Relaxed structures: R-3m Ba3Nb2O8(01-12) on I-42d CuGaS2(101)

2 cells of Ba3Nb2O8(01-12) on 3 of CuGaS2(101), with [20-2-1] along [1-3-1]; the film is strained by +0.5% and −2.3% in the plane and +0.7% along its normal. The learned potential PET-MAD placed the film on the substrate, for up to three pairs of terminations. DFT then relaxed up to 6 Å on each side of the interface, with the rest of the substrate held and the rest of the film rigid, and the same atoms of each slab alone.

The interface (24 Ba, 30 Cu, 30 Ga, 16 Nb, 64 O and 60 S atoms), relaxed in r2SCAN+rVV10:
224
Lattice="7.9583 5.8653 0 -7.9583 5.8653 0 0 0 56" pbc="T T F"
S -1.647 1.563 6.714
S -4.299 7.428 6.714
S 1.006 7.428 6.714
Cu -0.073 0.267 7.268
Cu -2.726 6.132 7.268
Cu 2.58 6.132 7.268
Cu -0.305 2.854 7.92
Cu -2.958 8.719 7.92
Cu 2.348 8.719 7.92
S -6.537 4.95 8.22
S -1.231 4.95 8.22
S 4.074 4.95 8.22
Ga -5.22 6.821 8.671
Ga 0.085 6.821 8.671
Ga 5.391 6.821 8.671
S 1.361 2.685 9.377
S -1.292 8.55 9.377
S 4.013 8.55 9.377
Ga -2.66 4.486 9.966
Ga 2.645 4.486 9.966
Ga -0.008 10.351 9.966
S -3.987 6.245 10.551
S 1.318 6.245 10.551
S 6.624 6.245 10.551
Cu 0.001 2.138 11.128
Cu -2.652 8.004 11.128
Cu 2.654 8.004 11.128
S -1.324 3.899 11.727
S 3.982 3.899 11.727
S 1.329 9.764 11.727
Cu -5.306 5.665 12.319
Cu 0 5.665 12.319
Cu 5.306 5.665 12.319
S 1.326 1.565 12.908
S -1.326 7.43 12.908
S 3.979 7.43 12.908
Ga -2.653 3.332 13.502
Ga 2.653 3.332 13.502
Ga 0 9.197 13.502
S -3.982 5.098 14.093
S 1.324 5.098 14.093
S 6.629 5.098 14.093
Ga 0 0.999 14.685
Ga -2.653 6.865 14.685
Ga 2.653 6.865 14.685
S -1.326 2.767 15.278
S -3.979 8.632 15.278
S 1.326 8.632 15.278
Cu -5.306 4.532 15.868
Cu 0 4.532 15.868
Cu 5.306 4.532 15.868
S -6.629 6.298 16.459
S -1.324 6.298 16.459
S 3.982 6.298 16.459
Cu -2.653 2.199 17.051
Cu 2.653 2.199 17.051
Cu 0 8.065 17.051
S -3.979 3.964 17.64
S 1.326 3.964 17.64
S -1.326 9.83 17.64
Ga -2.653 5.732 18.234
Ga 2.653 5.732 18.234
Ga 0 11.597 18.234
S -1.329 1.633 18.825
S -3.982 7.498 18.825
S 1.324 7.498 18.825
Ga 0 3.399 19.417
Ga -2.653 9.264 19.417
Ga 2.653 9.264 19.417
S -6.632 5.166 20.01
S -1.326 5.166 20.01
S 3.979 5.166 20.01
Cu -5.306 6.931 20.6
Cu 0 6.932 20.6
Cu 5.306 6.931 20.6
S 1.329 2.832 21.191
S -1.324 8.698 21.191
S 3.982 8.698 21.191
Cu -2.653 4.599 21.783
Cu 2.653 4.599 21.783
Cu 0 10.464 21.783
S -3.979 6.364 22.372
S 1.326 6.364 22.372
S 6.632 6.364 22.372
Ga 0 2.266 22.965
Ga -2.653 8.131 22.965
Ga 2.653 8.131 22.965
S -1.329 4.032 23.557
S 3.977 4.032 23.557
S 1.324 9.898 23.557
Ga -5.3 5.811 24.147
Ga 5.305 5.793 24.138
Ga 0.01 5.788 24.151
S 1.322 1.709 24.735
S 3.967 7.543 24.744
S -1.302 7.564 24.753
Cu -2.661 3.439 25.328
Cu 2.675 3.449 25.339
Cu 0.02 9.338 25.384
S 1.301 5.181 25.937
S 6.603 5.228 25.924
S -3.868 5.302 25.85
Cu -0.078 1.161 26.46
Cu 2.701 6.877 26.527
Cu -2.493 7.041 26.671
S 1.495 8.76 27.034
S -3.902 8.811 27.089
S -1.447 2.827 27.152
Ga -5.179 4.743 27.61
Ga -0.057 4.578 27.68
Ga 5.276 4.792 27.757
S -6.602 6.397 28.109
Ga -0.281 8.45 28.324
S 3.88 6.439 28.426
S -1.204 6.438 28.517
Ga 2.647 2.304 28.738
Ga -2.811 2.423 29.007
S -3.746 4.472 29.31
S 1.001 3.659 29.418
S -1.297 10.051 29.46
O -4.488 7.742 30.328
O -2.675 2.13 30.857
O 2.123 8.603 30.854
Ba -6.381 5.535 31.095
Ba 1.628 6.041 31.106
Nb 3.683 8.693 31.777
Nb -3.932 8.593 31.958
O 3.473 4.46 32.294
O -2.146 8.547 32.318
O 0.299 1.307 32.622
O -4.347 4.445 32.67
O 0.25 4.422 32.695
Ba 5.808 5.896 32.793
Ba -2.058 5.784 33.05
O 0.237 7.091 32.985
O 3.478 7.37 33.034
O 0.101 10.338 32.969
O -4.567 7.475 33.255
Nb 0.021 2.839 33.605
Nb -0.09 8.703 33.844
O -1.75 2.797 34.163
Ba -6.073 5.735 34.737
Ba 1.909 5.718 34.719
O 1.227 2.87 35.013
O 1.387 8.772 34.97
O -1.443 8.557 35.101
O -3.362 5.635 35.345
O 4.648 5.651 35.273
Ba 3.99 8.639 35.62
Ba -3.95 8.613 35.74
O -0.369 5.625 35.876
O 7.629 5.861 35.993
Nb -2.033 5.705 36.648
Nb 5.926 5.705 36.648
O -5.493 4.173 37.4
O 2.466 4.173 37.4
O -5.522 7.157 37.36
O 2.437 7.157 37.36
Ba 0.111 2.744 37.542
Ba 0.111 8.609 37.542
O -2.2 4.22 37.726
O -2.248 7.199 37.706
O 5.71 7.199 37.706
O -2.201 10.085 37.726
Nb -5.7 5.678 38.446
Nb 2.258 5.678 38.446
O -7.373 5.672 39.221
O 0.585 5.672 39.221
Ba -3.74 2.764 39.434
Ba -3.74 8.629 39.434
O -4.373 5.7 39.739
O 3.585 5.7 39.739
O -1.068 2.742 40.062
O -1.068 8.608 40.062
Ba -1.703 5.695 40.371
Ba 6.255 5.695 40.371
O 1.936 2.816 40.592
O 1.936 8.681 40.592
Nb 0.258 2.772 41.356
Nb 0.258 8.637 41.356
O -3.231 4.224 42.068
O 4.727 4.224 42.068
O -3.202 7.106 42.108
O 4.756 7.106 42.108
Ba -5.557 5.676 42.25
Ba 2.401 5.676 42.25
O 0.09 1.287 42.434
O 0.043 4.267 42.414
O 0.09 7.152 42.434
O 0.042 10.132 42.414
Nb -3.409 2.746 43.154
Nb -3.409 8.611 43.154
O 2.866 2.715 43.887
O 2.866 8.58 43.887
Ba -1.468 5.694 44.111
Ba 6.491 5.694 44.111
O -2.088 2.832 44.471
O -2.088 8.697 44.471
O -6.722 5.475 44.792
O 1.236 5.475 44.792
Ba 0.604 2.723 45.092
Ba 0.604 8.588 45.092
O -3.795 5.765 45.264
O 4.164 5.765 45.264
Nb -5.429 5.615 46.111
Nb 2.53 5.615 46.111
O -0.891 0.982 46.524
O -0.891 6.847 46.524
Ba -3.268 2.504 46.857
Ba -3.268 8.369 46.857
O -5.75 7.205 47
O 2.208 7.205 47
O 2.397 4.068 47.122
O 2.397 9.933 47.122
O -1.02 3.887 47.508
O -1.02 9.753 47.508
Nb -1.231 5.722 47.973
Nb 6.728 5.722 47.973
O -2.931 6.229 48.391
O 5.027 6.229 48.391
Ba 0.901 2.664 48.769
Ba 0.901 8.53 48.769
O -0.015 0.312 49.276
O -0.016 6.177 49.276

The strained slab of R-3m Ba3Nb2O8(01-12) alone (24 Ba, 16 Nb and 64 O atoms), relaxed in r2SCAN+rVV10:
104
Lattice="7.9583 5.8653 0 -7.9583 5.8653 0 0 0 32" pbc="T T F"
O 2.593 2.256 6.614
O 2.61 8.111 6.609
Ba -6.322 5.787 7.124
Ba 1.645 5.781 7.124
O -2.459 2.283 7.548
O -2.47 8.117 7.525
Nb -4.178 8.592 7.933
Nb 3.78 8.596 7.94
O -4.416 4.561 8.408
O 3.562 4.561 8.396
O 0.158 4.391 8.79
O 0.15 10.255 8.783
O 0.34 1.247 8.896
O 0.341 7.113 8.889
Ba -2.152 5.945 9.064
Ba 5.808 5.951 9.07
O -4.525 7.467 9.374
O 3.434 7.465 9.376
Nb 0.015 2.835 9.787
Nb 0.013 8.699 9.781
O -1.615 8.543 10.639
O -1.609 2.683 10.652
Ba -6.03 5.724 10.801
Ba 1.927 5.727 10.803
O 1.313 2.961 11.1
O 1.309 8.826 11.098
O -3.34 5.61 11.441
O 4.618 5.61 11.442
Ba -3.954 8.618 11.794
Ba 4.004 8.619 11.796
O -0.333 5.759 12.018
O 7.624 5.756 12.014
Nb -2.013 5.697 12.749
Nb 5.946 5.697 12.749
O -5.473 4.165 13.501
O 2.486 4.165 13.501
O -5.501 7.149 13.461
O 2.457 7.149 13.461
Ba 0.131 2.736 13.643
Ba 0.131 8.601 13.643
O -2.18 4.212 13.827
O -2.228 7.192 13.807
O 5.731 7.192 13.807
O -2.18 10.078 13.827
Nb -5.68 5.671 14.547
Nb 2.279 5.671 14.547
O -7.353 5.665 15.322
O 0.605 5.665 15.322
Ba -3.72 2.756 15.535
Ba -3.72 8.621 15.535
O -4.353 5.693 15.84
O 3.606 5.693 15.84
O -1.048 2.735 16.163
O -1.048 8.6 16.163
Ba -1.683 5.687 16.472
Ba 6.275 5.687 16.472
O 1.956 2.808 16.693
O 1.956 8.674 16.693
Nb 0.278 2.764 17.457
Nb 0.278 8.629 17.457
O -3.211 4.216 18.169
O 4.747 4.216 18.169
O -3.182 7.098 18.209
O 4.776 7.098 18.209
Ba -5.537 5.668 18.351
Ba 2.422 5.668 18.351
O 0.11 1.28 18.535
O 0.063 4.259 18.515
O 0.11 7.145 18.535
O 0.063 10.124 18.515
Nb -3.389 2.738 19.256
Nb -3.389 8.603 19.256
O 2.886 2.707 19.988
O 2.886 8.572 19.988
Ba -1.448 5.686 20.212
Ba 6.511 5.686 20.212
O -2.068 2.824 20.572
O -2.068 8.689 20.572
O -6.702 5.467 20.893
O 1.256 5.467 20.893
Ba 0.625 2.715 21.193
Ba 0.625 8.581 21.193
O -3.775 5.757 21.366
O 4.184 5.757 21.366
Nb -5.409 5.607 22.212
Nb 2.55 5.607 22.212
O -0.871 0.974 22.625
O -0.871 6.839 22.625
Ba -3.248 2.496 22.958
Ba -3.248 8.361 22.958
O -5.73 7.197 23.102
O 2.228 7.197 23.102
O 2.417 4.06 23.223
O 2.417 9.925 23.223
O -1 3.88 23.609
O -1 9.745 23.609
Nb -1.211 5.714 24.074
Nb 6.748 5.714 24.074
O -2.911 6.221 24.492
O 5.048 6.221 24.492
Ba 0.921 2.656 24.87
Ba 0.921 8.522 24.87
O 0.005 0.304 25.377
O 0.005 6.169 25.377

The interface (24 Ba, 30 Cu, 30 Ga, 16 Nb, 64 O and 60 S atoms), relaxed in r2SCAN+rVV10:
224
Lattice="7.9583 5.8653 0 -7.9583 5.8653 0 0 0 56" pbc="T T F"
S -6.631 5.031 6.516
S -1.326 5.031 6.516
S 3.98 5.031 6.516
S 1.266 2.735 7.503
S -1.387 8.601 7.503
S 3.919 8.601 7.503
Ga -5.686 6.636 7.641
Ga -0.381 6.636 7.641
Ga 4.925 6.636 7.641
Ga -2.661 4.394 8.195
Ga 2.645 4.394 8.195
Ga -0.008 10.259 8.195
S -3.904 6.236 8.924
S 1.401 6.236 8.924
S 6.707 6.236 8.924
Cu 0.099 2.175 9.384
Cu -2.554 8.04 9.384
Cu 2.752 8.04 9.384
S -1.339 3.873 10.025
S 3.967 3.873 10.025
S 1.314 9.738 10.025
Cu -5.339 5.646 10.606
Cu -0.033 5.646 10.606
Cu 5.272 5.646 10.606
S 1.327 1.569 11.218
S -1.326 7.435 11.218
S 3.98 7.435 11.218
Ga -2.653 3.332 11.807
Ga 2.653 3.332 11.807
Ga 0 9.197 11.807
S -3.982 5.098 12.399
S 1.324 5.098 12.399
S 6.629 5.098 12.399
Ga 0 0.999 12.99
Ga -2.653 6.865 12.99
Ga 2.653 6.865 12.99
S -1.326 2.767 13.584
S -3.979 8.632 13.584
S 1.326 8.632 13.584
Cu -5.306 4.532 14.173
Cu 0 4.532 14.173
Cu 5.306 4.532 14.173
S -6.629 6.298 14.765
S -1.324 6.298 14.765
S 3.982 6.298 14.765
Cu -2.653 2.199 15.356
Cu 2.653 2.199 15.356
Cu 0 8.065 15.356
S -3.979 3.964 15.946
S 1.326 3.964 15.946
S -1.326 9.83 15.946
Ga -2.653 5.732 16.539
Ga 2.653 5.732 16.539
Ga 0 11.597 16.539
S -1.329 1.633 17.131
S -3.982 7.498 17.131
S 1.324 7.498 17.131
Ga 0 3.399 17.722
Ga -2.653 9.264 17.722
Ga 2.653 9.264 17.722
S -6.632 5.166 18.316
S -1.326 5.166 18.316
S 3.979 5.166 18.316
Cu -5.306 6.931 18.905
Cu 0 6.932 18.905
Cu 5.306 6.931 18.905
S 1.329 2.832 19.497
S -1.324 8.698 19.497
S 3.982 8.698 19.497
Cu -2.653 4.599 20.088
Cu 2.653 4.599 20.088
Cu 0 10.464 20.088
S -3.979 6.364 20.677
S 1.326 6.364 20.677
S 6.632 6.364 20.677
Ga 0 2.266 21.271
Ga -2.653 8.131 21.271
Ga 2.653 8.131 21.271
S -1.329 4.032 21.863
S 3.977 4.032 21.863
S 1.324 9.898 21.863
Ga -5.306 5.798 22.454
Ga 0 5.798 22.454
Ga 5.306 5.799 22.454
S 1.326 1.701 23.048
S -1.326 7.566 23.048
S 3.979 7.566 23.048
Cu -2.653 3.466 23.637
Cu 2.653 3.466 23.637
Cu 0 9.331 23.637
S -3.98 5.223 24.23
S 1.342 5.236 24.208
S 6.668 5.253 24.221
Cu -2.667 6.989 24.793
Cu 2.669 6.99 24.848
Cu 0.038 1.148 24.881
S -1.365 2.876 25.447
S -3.939 8.793 25.36
S 1.342 8.776 25.364
Ga -0.012 4.625 25.94
Ga -5.283 4.637 26.021
Ga 5.349 4.665 25.996
S -1.316 6.416 26.52
S -6.527 6.463 26.629
S 4.07 6.466 26.569
Ga -0.019 8.218 27.109
Ga 2.825 2.362 27.214
Ga -2.551 2.32 27.362
S 1.331 4.047 27.691
Cu 2.291 6.051 27.741
S -1.299 9.992 27.788
S -3.984 4.106 27.864
Cu -0.245 0.259 28.014
Cu -2.937 6.082 27.974
S 1.103 7.533 28.884
S -3.913 7.761 29.048
S -1.505 1.629 29.236
Cu 2.333 9.425 29.165
Cu 0.1 3.067 29.305
Cu -2.354 9.169 29.683
O 1.371 10.079 30.696
O 1.142 3.783 30.794
Ba -5.772 6.597 31.212
Ba 2.309 6.155 31.265
O -1.605 9.674 31.364
Nb 0.148 9.401 31.929
O -1.808 3.897 31.984
Nb -0.046 3.513 32.229
O 0.431 7.651 32.504
O 0.283 1.802 32.909
O 3.724 7.747 32.928
O -4.443 5.073 32.997
O -4.269 7.767 32.953
O 3.622 4.995 33.059
Ba 5.987 6.22 33.14
Ba -1.975 6.315 33.156
O 0.281 10.524 33.374
O 0.458 4.798 33.452
Nb -4.067 3.483 33.863
Nb 3.844 3.417 33.986
O -2.453 9.35 34.776
O -2.519 3.623 34.874
Ba -6.033 6.362 34.899
Ba 1.957 6.494 34.91
O 2.538 9.24 35.138
O 2.526 3.334 35.272
O -0.766 0.609 35.534
O -0.753 6.544 35.538
Ba -0.132 3.523 35.916
Ba -0.137 9.388 35.901
O 4.201 6.35 36.127
O -3.76 6.431 36.129
Nb -2.075 6.442 36.855
Nb 5.883 6.442 36.855
O 1.385 2.108 37.606
O -6.544 4.99 37.567
O 1.414 4.99 37.567
O 1.385 7.973 37.606
Ba -4.219 3.537 37.749
Ba 3.74 3.537 37.749
O -1.907 2.061 37.933
O -1.86 4.947 37.913
O 6.099 4.947 37.913
O -1.907 7.926 37.933
Nb -6.366 6.468 38.653
Nb 1.592 6.468 38.653
O -4.693 6.474 39.428
O 3.265 6.474 39.428
Ba -0.368 3.517 39.641
Ba -0.368 9.383 39.641
O 0.265 0.58 39.946
O 0.265 6.446 39.946
O -3.039 3.538 40.269
O -3.039 9.404 40.269
Ba -2.405 6.451 40.578
Ba 5.554 6.451 40.578
O 1.915 3.465 40.799
O 1.915 9.33 40.799
Nb -4.365 3.509 41.563
Nb 3.593 3.509 41.563
O -0.877 2.057 42.275
O -0.905 5.04 42.315
O -0.877 7.922 42.275
O -0.905 10.906 42.315
Ba -6.509 6.47 42.457
Ba 1.449 6.47 42.457
O -4.198 4.994 42.641
O 3.761 4.994 42.641
O -4.15 7.879 42.621
O 3.808 7.879 42.621
Nb -0.698 3.535 43.361
Nb -0.698 9.4 43.361
O 0.985 3.566 44.094
O 0.985 9.431 44.094
Ba -2.64 6.453 44.318
Ba 5.318 6.453 44.318
O -2.019 3.449 44.678
O -2.019 9.315 44.678
O -5.344 6.671 44.998
O 2.615 6.671 44.998
Ba -4.712 3.558 45.299
Ba 3.246 3.558 45.299
O -0.313 0.516 45.471
O -0.313 6.381 45.471
Nb -6.637 6.532 46.318
Nb 1.321 6.532 46.318
O -3.216 5.299 46.731
O 4.742 5.299 46.731
Ba -0.839 3.777 47.063
Ba -0.839 9.642 47.063
O -6.315 4.941 47.207
O 1.643 4.941 47.207
O 1.454 2.213 47.329
O 1.454 8.078 47.329
O -3.087 2.393 47.715
O -3.088 8.259 47.715
Nb -2.877 6.425 48.18
Nb 5.081 6.425 48.18
O -1.177 5.918 48.598
O 6.782 5.918 48.598
Ba 2.949 3.617 48.976
Ba 2.949 9.482 48.976
O -4.092 5.969 49.483
O 3.866 5.969 49.483
